Relaxed crystal structures

LiP (P21/c), relaxed in r2SCAN:
{"group": "P2_1/c", "cell": {"a": 5.602, "b": 4.948, "c": 10.237, "beta": 117.96}, "sites": [["P", "4e", 0.317, 0.8945, 0.2925], ["P", "4e", 0.3057, 0.157, 0.1128], ["Li", "4e", 0.2155, 0.3868, 0.329], ["Li", "4e", 0.2267, 0.6588, 0.0308]]}

Ca2Zn3SiP2 (P63/mmc), relaxed in r2SCAN:
{"group": "P6_3/mmc", "cell": {"a": 4.087, "c": 21.922}, "sites": [["Ca", "4e", 0, 0, 0.1535], ["Zn", "2c", "1/3", "2/3", 0.25], ["Zn", "4f", "1/3", "2/3", 0.9583], ["P", "4f", "1/3", "2/3", 0.0727], ["Si", "2d", "1/3", "2/3", 0.75]]}

Li3Sc2P3 (R-3m), relaxed in r2SCAN:
{"group": "R-3m", "cell": {"a": 3.929, "c": 28.014}, "sites": [["Li", "3b", 0, 0, 0.5], ["Li", "6c", 0, 0, 0.1315], ["Sc", "6c", 0, 0, 0.3863], ["P", "3a", 0, 0, 0], ["P", "6c", 0, 0, 0.2253]]}

Li3Y2P3 (R-3m), relaxed in r2SCAN:
{"group": "R-3m", "cell": {"a": 4.078, "c": 29.645}, "sites": [["Li", "3b", 0, 0, 0.5], ["Li", "6c", 0, 0, 0.1339], ["Y", "6c", 0, 0, 0.3881], ["P", "3a", 0, 0, 0], ["P", "6c", 0, 0, 0.2218]]}

Li3Y2AsP2 (R3m), relaxed in r2SCAN:
{"group": "R3m", "cell": {"a": 4.116, "c": 29.85}, "sites": [["Li", "3a", 0, 0, 0.5], ["Li", "3a", 0, 0, 0.133], ["Li", "3a", 0, 0, 0.8654], ["Y", "3a", 0, 0, 0.3887], ["Y", "3a", 0, 0, 0.6141], ["P", "3a", 0, 0, 0.0013], ["As", "3a", 0, 0, 0.2225], ["P", "3a", 0, 0, 0.778]]}

Li3Y2AsP2 (R3m), relaxed in r2SCANh:
{"group": "R3m", "cell": {"a": 4.113, "c": 29.852}, "sites": [["Li", "3a", 0, 0, 0.5], ["Li", "3a", 0, 0, 0.1329], ["Li", "3a", 0, 0, 0.8652], ["Y", "3a", 0, 0, 0.3886], ["Y", "3a", 0, 0, 0.614], ["P", "3a", 0, 0, 0.0012], ["As", "3a", 0, 0, 0.2225], ["P", "3a", 0, 0, 0.7779]]}

Li3Y2AsP2 (R-3m), relaxed in r2SCAN:
{"group": "R-3m", "cell": {"a": 4.117, "c": 59.719}, "sites": [["Li", "3a", 0, 0, 0], ["Li", "3b", 0, 0, 0.5], ["Li", "6c", 0, 0, 0.3167], ["Li", "6c", 0, 0, 0.1829], ["Y", "6c", 0, 0, 0.0573], ["Y", "6c", 0, 0, 0.4446], ["As", "6c", 0, 0, 0.3615], ["P", "6c", 0, 0, 0.2491], ["P", "6c", 0, 0, 0.1393]]}
